Relaxed structures from a DFT study of these cases, among others:
- the reaction Ga* + 3 F* + CH4(g) → Ga vacancy + GaF2(CH3)(g) + HF(g) at a top Ga atom (originally bonded to 5 F) on GaF3(01-12) at its fivefold site
- a top Ga atom (originally bonded to 5 F) carrying 1 CH3 (the surface has 1 F fewer) on GaF3(01-12) at its fivefold site
- the vacancy left by removing a top Ga atom (originally bonded to 5 F) and 3 F on GaF3(01-12) at its fivefold site
- the reaction Ga* + 3 F* → Ga vacancy + GaF3(g) at a top Ga atom (originally bonded to 5 F) on GaF3(01-12) at its fivefold site
- the reaction Ga(CH3)* + 2 F* → Ga vacancy + GaF2(CH3)(g) at a top Ga atom (originally bonded to 5 F) on GaF3(01-12) at its fivefold site
- the reaction Ga* + F* + CH4(g) → Ga(CH3)* + HF(g) at a top Ga atom (originally bonded to 5 F) on GaF3(01-12) at its fivefold site
- the reaction Ga* + 3 F* + Al(CH3)3(g) → Ga vacancy + GaF2(CH3)(g) + AlF(CH3)2(g) at a top Ga atom (originally bonded to 5 F) on GaF3(01-12) at its fivefold site
- the etch reaction GaF3(s) + CH4(g) → GaF2(CH3)(g) + HF(g) of bulk GaF3 (R-3c)

They can include metastable forms and reference structures, such as a clean host or a free molecule. Learned potentials proposed many of the starting structures, and made any amorphous part.

A slab (CF143Ga48H3), relaxed in r2SCAN+rVV10 with the first 56 atoms held:
195
Lattice="14.2072 0 0 0.9766 14.1736 0 0 0 30" pbc="T T F"
F 6.819 0.623 6
F 13.922 0.623 6
F 3.511 4.167 6.001
F 10.614 4.166 6
F 7.306 7.71 6
F 14.411 7.71 6
F 3.999 11.253 6
F 11.103 11.253 6
F 2.131 0.551 7.268
F 9.235 0.551 7.268
F 4.355 1.89 7.332
F 11.459 1.89 7.331
F 5.927 4.095 7.269
F 13.031 4.095 7.268
F 1.047 5.433 7.332
F 8.151 5.433 7.331
F 2.62 7.638 7.269
F 9.723 7.638 7.268
F 4.843 8.977 7.332
F 11.947 8.977 7.331
F 6.415 11.182 7.269
F 13.519 11.181 7.269
F 1.536 12.52 7.332
F 8.639 12.52 7.331
Ga 0.254 0.226 7.605
Ga 7.357 0.226 7.605
Ga 4.05 3.77 7.606
Ga 11.153 3.77 7.605
Ga 0.742 7.313 7.606
Ga 7.846 7.313 7.605
Ga 4.538 10.857 7.606
Ga 11.642 10.857 7.605
Ga 3.792 0.278 8.02
Ga 10.896 0.278 8.02
Ga 0.484 3.821 8.02
Ga 7.588 3.821 8.02
Ga 4.28 7.365 8.02
Ga 11.384 7.365 8.02
Ga 0.973 10.908 8.02
Ga 8.076 10.908 8.02
F 7.137 2.047 8.249
F 14.241 2.047 8.249
F 2.252 3.317 8.225
F 9.355 3.317 8.225
F 3.829 5.591 8.25
F 10.933 5.591 8.249
F 6.048 6.86 8.226
F 13.151 6.86 8.225
F 7.626 9.134 8.249
F 14.729 9.134 8.25
F 2.74 10.403 8.226
F 9.844 10.403 8.225
F 4.318 12.678 8.249
F 11.421 12.678 8.249
F 6.536 13.947 8.225
F 13.639 13.947 8.225
F 4.578 3.445 9.463
F 11.668 3.436 9.457
F 1.214 7.048 9.543
F 8.383 6.994 9.467
F 5.068 10.539 9.462
F 12.156 10.529 9.472
F 1.748 14.068 9.459
F 8.854 14.081 9.467
F 3.418 0.88 9.709
F 10.513 0.875 9.71
F 7.217 4.434 9.708
F 14.314 4.407 9.709
F 3.937 7.969 9.712
F 10.986 8.026 9.676
F 7.709 11.516 9.709
F 14.796 11.478 9.717
F 11.898 5.787 10.81
F 2.947 11.512 10.837
F 5.768 0.891 10.858
F 12.858 0.886 10.853
F 1.008 2.227 10.851
F 8.118 2.252 10.872
F 2.464 4.417 10.856
F 9.565 4.436 10.855
F 4.847 5.779 10.86
F 6.287 7.99 10.874
F 13.382 7.995 10.938
F 8.619 9.34 10.874
F 10.053 11.511 10.865
F 5.299 12.877 10.872
F 12.386 12.871 10.887
F 1.496 9.307 10.995
Ga 0.462 0.462 11.209
Ga 7.568 0.477 11.217
Ga 4.268 4.018 11.213
Ga 11.369 4.007 11.205
Ga 8.076 7.563 11.217
Ga 4.745 11.098 11.214
Ga 11.856 11.094 11.223
Ga 0.975 7.536 11.414
Ga 11.625 7.568 11.372
Ga 4.021 0.474 11.479
Ga 11.122 0.477 11.479
Ga 0.721 3.995 11.477
Ga 7.821 4.026 11.472
Ga 4.532 7.553 11.482
Ga 1.205 11.099 11.486
Ga 8.304 11.114 11.48
F 2.213 0.051 11.823
F 9.312 0.059 11.83
F 3.741 2.305 11.835
F 10.82 2.304 11.837
F 6.021 3.603 11.831
F 13.101 3.579 11.811
F 14.591 5.794 11.842
F 7.551 5.858 11.845
F 2.758 7.07 11.823
F 9.838 7.155 11.82
F 4.235 9.386 11.832
F 6.504 10.69 11.824
F 13.589 10.69 11.845
F 0.893 12.934 11.812
F 8.018 12.941 11.844
F 11.33 9.373 11.864
F 0.08 1.088 12.974
F 7.205 1.126 12.988
F 3.907 4.652 12.983
F 10.998 4.66 12.974
F 7.825 8.22 13.012
F 11.445 11.703 13.002
F 4.384 11.752 12.975
F 12.135 7.136 13.126
F 4.572 0.146 13.233
F 11.638 0.114 13.237
F 1.242 3.583 13.214
F 8.366 3.691 13.233
F 5.167 7.213 13.201
F 0.682 7.994 13.228
F 1.77 10.842 13.22
F 8.848 10.788 13.244
F 3.082 8.161 14.324
F 2.476 1.033 14.434
F 11.965 2.423 14.428
F 13.345 4.589 14.413
F 1.507 5.87 14.381
F 8.71 6.017 14.418
F 5.407 9.569 14.414
F 6.751 11.711 14.434
F 13.794 11.677 14.423
F 9.572 1.049 14.457
F 4.856 2.461 14.475
F 6.28 4.576 14.477
F 2.032 13.082 14.461
F 9.131 13.102 14.498
Ga 0.669 0.694 14.663
Ga 7.77 0.733 14.682
Ga 11.58 4.21 14.653
Ga 4.46 4.26 14.68
Ga 8.259 7.775 14.724
F 12.309 9.498 14.68
Ga 4.943 11.336 14.669
Ga 12.024 11.37 14.696
Ga 11.936 7.646 14.863
F 10.139 8.097 14.946
Ga 4.772 7.812 15.037
Ga 4.266 0.695 15.087
Ga 11.381 0.689 15.093
Ga 0.976 4.221 15.066
Ga 8.085 4.246 15.074
Ga 1.436 11.314 15.081
Ga 8.519 11.35 15.087
Ga 1.388 7.684 15.167
F 0.882 9.569 15.283
F 13.222 0.239 15.356
F 6.132 0.28 15.38
F 0.506 2.359 15.411
F 2.837 3.789 15.403
F 9.945 3.79 15.358
F 4.326 5.947 15.411
F 11.384 5.919 15.435
F 6.633 7.301 15.367
F 8.104 9.472 15.415
F 3.314 10.88 15.379
F 10.384 10.925 15.413
F 4.796 13.015 15.426
F 7.628 2.409 15.451
F 11.865 13.034 15.471
F 13.518 7.393 15.593
F 3.917 1.252 16.698
F 11.031 1.299 16.686
F 0.493 4.661 16.683
F 7.822 4.894 16.668
F 4.598 8.43 16.659
F 8.166 11.854 16.714
F 1.078 11.951 16.666
C 1.806 7.38 17.036
H 2.527 6.574 17.148
H 2.225 8.296 17.444
H 0.893 7.106 17.557

A slab (CF143Ga48H3), relaxed in r2SCAN+rVV10 with the first 56 atoms held:
195
Lattice="14.2072 0 0 0.9766 14.1736 0 0 0 30" pbc="T T F"
F 6.819 0.623 6
F 13.922 0.623 6
F 3.511 4.167 6.001
F 10.614 4.166 6
F 7.306 7.71 6
F 14.411 7.71 6
F 3.999 11.253 6
F 11.103 11.253 6
F 2.131 0.551 7.268
F 9.235 0.551 7.268
F 4.355 1.89 7.332
F 11.459 1.89 7.331
F 5.927 4.095 7.269
F 13.031 4.095 7.268
F 1.047 5.433 7.332
F 8.151 5.433 7.331
F 2.62 7.638 7.269
F 9.723 7.638 7.268
F 4.843 8.977 7.332
F 11.947 8.977 7.331
F 6.415 11.182 7.269
F 13.519 11.181 7.269
F 1.536 12.52 7.332
F 8.639 12.52 7.331
Ga 0.254 0.226 7.605
Ga 7.357 0.226 7.605
Ga 4.05 3.77 7.606
Ga 11.153 3.77 7.605
Ga 0.742 7.313 7.606
Ga 7.846 7.313 7.605
Ga 4.538 10.857 7.606
Ga 11.642 10.857 7.605
Ga 3.792 0.278 8.02
Ga 10.896 0.278 8.02
Ga 0.484 3.821 8.02
Ga 7.588 3.821 8.02
Ga 4.28 7.365 8.02
Ga 11.384 7.365 8.02
Ga 0.973 10.908 8.02
Ga 8.076 10.908 8.02
F 7.137 2.047 8.249
F 14.241 2.047 8.249
F 2.252 3.317 8.225
F 9.355 3.317 8.225
F 3.829 5.591 8.25
F 10.933 5.591 8.249
F 6.048 6.86 8.226
F 13.151 6.86 8.225
F 7.626 9.134 8.249
F 14.729 9.134 8.25
F 2.74 10.403 8.226
F 9.844 10.403 8.225
F 4.318 12.678 8.249
F 11.421 12.678 8.249
F 6.536 13.947 8.225
F 13.639 13.947 8.225
F 11.683 3.426 9.45
F 4.569 3.433 9.463
F 1.23 7.046 9.549
F 8.351 7.016 9.477
F 5.056 10.534 9.474
F 12.166 10.548 9.464
F 1.748 14.07 9.461
F 8.848 14.079 9.466
F 3.413 0.869 9.715
F 10.508 0.87 9.71
F 7.202 4.426 9.703
F 14.329 4.41 9.714
F 3.886 8.016 9.683
F 11.051 8.001 9.696
F 7.697 11.503 9.712
F 14.812 11.479 9.721
F 9.565 4.414 10.826
F 4.823 5.776 10.802
F 11.945 5.771 10.821
F 6.281 7.996 10.828
F 5.752 0.89 10.858
F 12.855 0.884 10.855
F 1.017 2.229 10.855
F 8.108 2.249 10.864
F 2.47 4.422 10.871
F 8.621 9.332 10.934
F 2.952 11.493 10.867
F 10.047 11.523 10.856
F 5.283 12.866 10.916
F 12.381 12.872 10.897
F 13.406 7.986 10.974
F 1.509 9.308 11.015
Ga 0.456 0.467 11.209
Ga 7.558 0.478 11.213
Ga 4.27 4.012 11.211
Ga 11.376 4.011 11.188
Ga 4.748 11.084 11.231
Ga 11.849 11.093 11.22
Ga 8.07 7.558 11.269
Ga 0.98 7.536 11.411
Ga 11.634 7.543 11.442
Ga 4.532 7.552 11.381
Ga 4.012 0.477 11.488
Ga 11.114 0.477 11.481
Ga 0.723 3.994 11.485
Ga 7.825 4.025 11.461
Ga 1.195 11.103 11.495
Ga 8.305 11.117 11.479
F 9.831 7.045 11.709
F 2.205 0.055 11.834
F 9.3 0.066 11.835
F 3.734 2.309 11.85
F 10.825 2.304 11.827
F 6.013 3.602 11.826
F 13.112 3.573 11.815
F 7.511 5.838 11.83
F 2.78 7.099 11.849
F 11.348 9.379 11.812
F 6.498 10.678 11.827
F 13.59 10.699 11.848
F 0.896 12.94 11.818
F 7.996 12.949 11.829
F 0.418 5.798 11.868
F 4.27 9.355 11.88
F 10.989 4.649 12.945
F 0.075 1.106 12.975
F 7.18 1.144 12.977
F 3.929 4.695 12.988
F 4.358 11.667 13.024
F 11.425 11.692 13.008
F 5.233 7.141 13.082
F 7.729 8.121 13.073
F 4.55 0.14 13.249
F 11.622 0.113 13.242
F 1.272 3.59 13.224
F 8.366 3.704 13.223
F 12.194 7.164 13.173
F 8.82 10.844 13.245
F 1.746 10.857 13.239
F 0.756 8.028 13.255
F 10.134 8.341 13.841
F 2.47 1.049 14.435
F 11.962 2.418 14.397
F 13.362 4.543 14.427
F 6.291 4.621 14.435
F 1.476 5.896 14.39
F 8.72 6.04 14.446
F 6.672 11.685 14.371
F 13.748 11.713 14.414
F 9.555 1.066 14.461
F 4.86 2.479 14.453
F 2.017 13.103 14.47
F 9.077 13.145 14.486
Ga 11.575 4.203 14.62
F 3.249 8.155 14.602
Ga 0.659 0.718 14.664
Ga 7.747 0.777 14.673
Ga 4.497 4.275 14.673
Ga 4.891 11.38 14.742
Ga 11.965 11.399 14.723
Ga 4.968 7.703 14.815
Ga 8.554 7.861 14.784
Ga 11.6 7.733 14.921
F 5.372 9.562 14.937
F 12.22 9.572 14.869
Ga 4.257 0.73 15.093
Ga 11.366 0.709 15.091
Ga 0.976 4.231 15.065
Ga 8.111 4.287 15.066
Ga 1.36 11.355 15.078
Ga 8.459 11.403 15.077
Ga 1.12 7.68 15.165
F 9.933 3.756 15.337
F 11.342 5.873 15.349
F 0.831 9.604 15.291
F 6.111 0.316 15.386
F 13.216 0.268 15.361
F 0.536 2.374 15.438
F 7.597 2.447 15.432
F 2.88 3.878 15.417
F 6.696 7.424 15.412
F 8.116 9.542 15.387
F 3.254 10.937 15.43
F 4.457 5.997 15.476
F 13.323 7.45 15.497
F 10.301 11.04 15.457
F 4.783 13.056 15.486
F 11.849 13.069 15.491
F 10.048 7.828 16.091
F 3.903 1.324 16.691
F 11.037 1.338 16.681
F 0.557 4.695 16.695
F 7.748 4.873 16.665
F 7.97 11.927 16.668
F 1.026 11.979 16.675
C 1.73 7.435 16.99
H 2.42 6.597 17.057
H 2.209 8.359 17.314
H 0.872 7.225 17.625

A slab (CF143Ga48H3), relaxed in r2SCAN+rVV10 with the first 56 atoms held:
195
Lattice="14.2072 0 0 0.9766 14.1736 0 0 0 30" pbc="T T F"
F 6.819 0.623 6
F 13.922 0.623 6
F 3.511 4.167 6.001
F 10.614 4.166 6
F 7.306 7.71 6
F 14.411 7.71 6
F 3.999 11.253 6
F 11.103 11.253 6
F 2.131 0.551 7.268
F 9.235 0.551 7.268
F 4.355 1.89 7.332
F 11.459 1.89 7.331
F 5.927 4.095 7.269
F 13.031 4.095 7.268
F 1.047 5.433 7.332
F 8.151 5.433 7.331
F 2.62 7.638 7.269
F 9.723 7.638 7.268
F 4.843 8.977 7.332
F 11.947 8.977 7.331
F 6.415 11.182 7.269
F 13.519 11.181 7.269
F 1.536 12.52 7.332
F 8.639 12.52 7.331
Ga 0.254 0.226 7.605
Ga 7.357 0.226 7.605
Ga 4.05 3.77 7.606
Ga 11.153 3.77 7.605
Ga 0.742 7.313 7.606
Ga 7.846 7.313 7.605
Ga 4.538 10.857 7.606
Ga 11.642 10.857 7.605
Ga 3.792 0.278 8.02
Ga 10.896 0.278 8.02
Ga 0.484 3.821 8.02
Ga 7.588 3.821 8.02
Ga 4.28 7.365 8.02
Ga 11.384 7.365 8.02
Ga 0.973 10.908 8.02
Ga 8.076 10.908 8.02
F 7.137 2.047 8.249
F 14.241 2.047 8.249
F 2.252 3.317 8.225
F 9.355 3.317 8.225
F 3.829 5.591 8.25
F 10.933 5.591 8.249
F 6.048 6.86 8.226
F 13.151 6.86 8.225
F 7.626 9.134 8.249
F 14.729 9.134 8.25
F 2.74 10.403 8.226
F 9.844 10.403 8.225
F 4.318 12.678 8.249
F 11.421 12.678 8.249
F 6.536 13.947 8.225
F 13.639 13.947 8.225
F 4.571 3.437 9.462
F 11.674 3.442 9.463
F 1.221 7.027 9.516
F 8.375 6.991 9.457
F 5.062 10.537 9.464
F 12.166 10.538 9.465
F 1.752 14.062 9.466
F 8.857 14.079 9.466
F 3.412 0.873 9.711
F 10.527 0.872 9.713
F 7.217 4.421 9.709
F 14.325 4.41 9.715
F 3.92 7.972 9.707
F 11.033 7.986 9.706
F 7.699 11.515 9.708
F 14.799 11.518 9.705
F 4.833 5.772 10.847
F 6.268 7.985 10.832
F 5.769 0.883 10.859
F 12.879 0.86 10.867
F 1.014 2.224 10.872
F 8.12 2.241 10.876
F 2.463 4.41 10.866
F 9.568 4.424 10.859
F 11.913 5.785 10.858
F 1.507 9.315 10.924
F 8.608 9.34 10.86
F 2.945 11.504 10.861
F 10.052 11.533 10.853
F 5.29 12.871 10.877
F 12.409 12.87 10.882
F 13.382 7.987 10.961
Ga 0.475 0.455 11.214
Ga 7.575 0.469 11.22
Ga 4.273 4.011 11.213
Ga 11.374 4.012 11.215
Ga 8.059 7.559 11.208
Ga 4.756 11.088 11.217
Ga 11.849 11.097 11.216
Ga 0.971 7.54 11.341
Ga 1.197 11.085 11.449
Ga 4.028 0.473 11.476
Ga 11.128 0.469 11.485
Ga 0.722 4.002 11.486
Ga 7.824 4.02 11.478
Ga 4.533 7.546 11.473
Ga 11.613 7.563 11.469
Ga 8.311 11.106 11.475
F 2.217 0.047 11.836
F 9.322 0.05 11.834
F 3.74 2.297 11.838
F 10.842 2.295 11.837
F 6.019 3.585 11.823
F 13.116 3.577 11.82
F 7.528 5.847 11.831
F 2.744 7.078 11.795
F 9.801 7.136 11.797
F 4.233 9.381 11.832
F 11.309 9.4 11.838
F 6.502 10.693 11.835
F 13.606 10.676 11.817
F 8.015 12.935 11.837
F 0.412 5.813 11.87
F 0.948 12.91 11.87
F 0.08 1.09 12.989
F 7.207 1.099 12.993
F 3.91 4.64 12.98
F 11.011 4.631 12.986
F 7.727 8.207 12.975
F 4.372 11.743 12.984
F 11.496 11.731 12.987
F 4.562 0.133 13.237
F 11.664 0.125 13.247
F 1.236 3.595 13.237
F 8.361 3.671 13.23
F 5.166 7.186 13.181
F 12.071 7.219 13.212
F 0.74 8.137 13.15
F 1.757 10.729 13.233
F 8.853 10.771 13.228
F 1.637 5.896 14.347
F 3.1 8.126 14.276
F 13.904 11.784 14.273
F 2.473 1.087 14.398
F 6.282 4.57 14.446
F 5.384 9.566 14.425
F 9.582 1.004 14.483
F 4.875 2.445 14.489
F 11.956 2.421 14.482
F 13.373 4.514 14.486
F 8.666 5.981 14.457
F 10.083 8.13 14.49
F 12.578 9.554 14.54
F 6.781 11.694 14.473
F 9.142 13.076 14.477
F 2.088 13.172 14.637
Ga 7.77 0.694 14.687
Ga 0.678 0.833 14.685
Ga 11.566 4.228 14.685
Ga 4.48 4.254 14.676
Ga 8.283 7.782 14.669
Ga 4.981 11.334 14.664
Ga 12.118 11.321 14.661
Ga 1.282 7.646 14.94
Ga 1.478 11.454 14.928
Ga 4.778 7.783 15.026
Ga 4.275 0.694 15.081
Ga 11.384 0.67 15.101
Ga 8.081 4.225 15.086
Ga 1.003 4.271 15.078
Ga 11.89 7.723 15.096
Ga 8.592 11.301 15.093
F 13.616 7.106 15.153
F 6.637 7.331 15.337
F 3.275 10.915 15.327
F 10.455 10.873 15.33
F 6.121 0.25 15.388
F 13.272 0.275 15.381
F 7.614 2.369 15.432
F 9.918 3.736 15.355
F 2.851 3.766 15.37
F 4.323 5.93 15.423
F 11.334 5.878 15.446
F 8.111 9.465 15.421
F 4.786 13.005 15.418
F 0.53 2.437 15.523
F 11.978 12.973 15.461
F 0.819 11.124 16.488
F 4.531 8.395 16.643
F 3.835 1.213 16.682
F 11.059 1.203 16.724
F 7.732 4.789 16.694
F 0.712 4.891 16.68
F 11.578 8.332 16.697
F 8.267 11.867 16.706
C 1.434 8.271 16.755
H 2.25 8.966 16.909
H 14.69 8.678 17.088
H 1.636 7.347 17.304

A slab (CF143Ga48H3), relaxed in r2SCAN+rVV10 with the first 56 atoms held:
195
Lattice="14.2072 0 0 0.9766 14.1736 0 0 0 30" pbc="T T F"
F 6.819 0.623 6
F 13.922 0.623 6
F 3.511 4.167 6.001
F 10.614 4.166 6
F 7.306 7.71 6
F 14.411 7.71 6
F 3.999 11.253 6
F 11.103 11.253 6
F 2.131 0.551 7.268
F 9.235 0.551 7.268
F 4.355 1.89 7.332
F 11.459 1.89 7.331
F 5.927 4.095 7.269
F 13.031 4.095 7.268
F 1.047 5.433 7.332
F 8.151 5.433 7.331
F 2.62 7.638 7.269
F 9.723 7.638 7.268
F 4.843 8.977 7.332
F 11.947 8.977 7.331
F 6.415 11.182 7.269
F 13.519 11.181 7.269
F 1.536 12.52 7.332
F 8.639 12.52 7.331
Ga 0.254 0.226 7.605
Ga 7.357 0.226 7.605
Ga 4.05 3.77 7.606
Ga 11.153 3.77 7.605
Ga 0.742 7.313 7.606
Ga 7.846 7.313 7.605
Ga 4.538 10.857 7.606
Ga 11.642 10.857 7.605
Ga 3.792 0.278 8.02
Ga 10.896 0.278 8.02
Ga 0.484 3.821 8.02
Ga 7.588 3.821 8.02
Ga 4.28 7.365 8.02
Ga 11.384 7.365 8.02
Ga 0.973 10.908 8.02
Ga 8.076 10.908 8.02
F 7.137 2.047 8.249
F 14.241 2.047 8.249
F 2.252 3.317 8.225
F 9.355 3.317 8.225
F 3.829 5.591 8.25
F 10.933 5.591 8.249
F 6.048 6.86 8.226
F 13.151 6.86 8.225
F 7.626 9.134 8.249
F 14.729 9.134 8.25
F 2.74 10.403 8.226
F 9.844 10.403 8.225
F 4.318 12.678 8.249
F 11.421 12.678 8.249
F 6.536 13.947 8.225
F 13.639 13.947 8.225
F 1.297 6.946 9.427
F 4.56 3.458 9.473
F 11.68 3.46 9.465
F 8.369 7 9.465
F 5.047 10.528 9.467
F 12.164 10.541 9.468
F 1.743 14.071 9.463
F 8.853 14.079 9.463
F 3.418 0.878 9.708
F 10.525 0.885 9.706
F 7.217 4.426 9.707
F 14.347 4.441 9.72
F 3.877 7.935 9.726
F 11.08 7.977 9.717
F 14.814 11.439 9.733
F 7.696 11.509 9.707
F 10.044 11.52 10.846
F 5.764 0.885 10.853
F 12.873 0.898 10.853
F 1.022 2.241 10.856
F 8.117 2.247 10.864
F 9.568 4.441 10.855
F 2.459 4.454 10.872
F 4.784 5.792 10.888
F 11.932 5.798 10.864
F 6.248 7.975 10.864
F 8.6 9.332 10.866
F 2.928 11.47 10.857
F 5.284 12.866 10.864
F 12.401 12.881 10.863
Ga 1.009 7.456 11.148
F 13.438 7.975 11.052
F 1.451 9.252 11.084
Ga 0.467 0.473 11.218
Ga 7.57 0.472 11.218
Ga 4.263 4.006 11.237
Ga 11.369 4.021 11.222
Ga 8.051 7.559 11.223
Ga 4.745 11.095 11.225
Ga 11.844 11.112 11.223
Ga 4.025 0.467 11.481
Ga 11.13 0.48 11.48
Ga 0.73 3.998 11.499
Ga 7.825 4.018 11.479
Ga 4.514 7.558 11.506
Ga 11.605 7.556 11.498
Ga 1.192 11.115 11.525
Ga 8.304 11.105 11.48
F 2.214 0.038 11.812
F 9.32 0.055 11.815
F 3.72 2.297 11.834
F 10.837 2.31 11.83
F 6.014 3.592 11.818
F 13.126 3.602 11.81
F 7.515 5.846 11.828
F 9.8 7.133 11.809
F 4.21 9.38 11.835
F 11.318 9.39 11.819
F 6.495 10.676 11.818
F 13.588 10.697 11.846
F 0.894 12.942 11.827
F 8.009 12.934 11.831
F 0.442 5.863 11.899
F 2.674 7.152 11.899
F 0.112 1.097 12.985
F 7.204 1.108 12.983
F 3.906 4.635 13.007
F 11.014 4.65 12.986
F 7.734 8.194 12.994
F 4.38 11.731 12.986
F 11.47 11.754 12.981
F 4.572 0.125 13.226
F 11.671 0.141 13.227
F 1.292 3.653 13.224
F 8.367 3.668 13.223
F 5.042 7.206 13.243
F 12.096 7.191 13.229
F 1.75 10.787 13.245
F 8.852 10.769 13.228
F 2.482 0.992 14.436
F 9.578 1.028 14.426
F 6.276 4.541 14.447
F 13.399 4.536 14.388
F 8.655 5.975 14.432
F 5.33 9.521 14.448
F 12.391 9.544 14.396
F 6.753 11.646 14.435
F 4.849 2.431 14.469
F 11.952 2.443 14.478
F 13.847 11.67 14.476
F 2.014 13.051 14.504
F 9.129 13.075 14.469
F 1.597 5.931 14.584
F 2.957 8.039 14.591
F 10.104 8.072 14.617
Ga 0.675 0.673 14.685
Ga 7.78 0.701 14.676
Ga 4.47 4.231 14.707
Ga 11.605 4.251 14.683
Ga 8.291 7.773 14.696
Ga 4.951 11.315 14.683
Ga 12.05 11.333 14.675
F 13.824 7.357 15.05
Ga 4.275 0.673 15.095
Ga 11.374 0.686 15.096
Ga 0.984 4.231 15.1
Ga 8.084 4.228 15.086
Ga 4.756 7.771 15.117
Ga 11.995 7.763 15.102
Ga 1.437 11.256 15.138
Ga 8.551 11.313 15.095
F 6.633 7.322 15.34
F 0.972 9.465 15.34
F 6.135 0.252 15.367
F 13.222 0.254 15.373
F 0.54 2.356 15.412
F 7.636 2.376 15.435
F 2.841 3.758 15.421
F 9.944 3.814 15.357
F 8.1 9.464 15.417
F 3.321 10.869 15.396
F 10.405 10.888 15.38
F 4.81 12.995 15.43
F 11.879 13.014 15.42
F 4.359 5.894 15.491
F 11.5 5.91 15.47
Ga 1.418 7.579 15.707
F 3.921 1.235 16.702
F 10.986 1.246 16.696
F 0.491 4.689 16.715
F 7.735 4.812 16.687
F 11.808 8.343 16.731
F 4.557 8.36 16.748
F 1.114 11.873 16.735
F 8.177 11.881 16.695
C 1.719 7.35 17.584
H 2.38 6.502 17.746
H 2.177 8.256 17.974
H 0.76 7.157 18.061
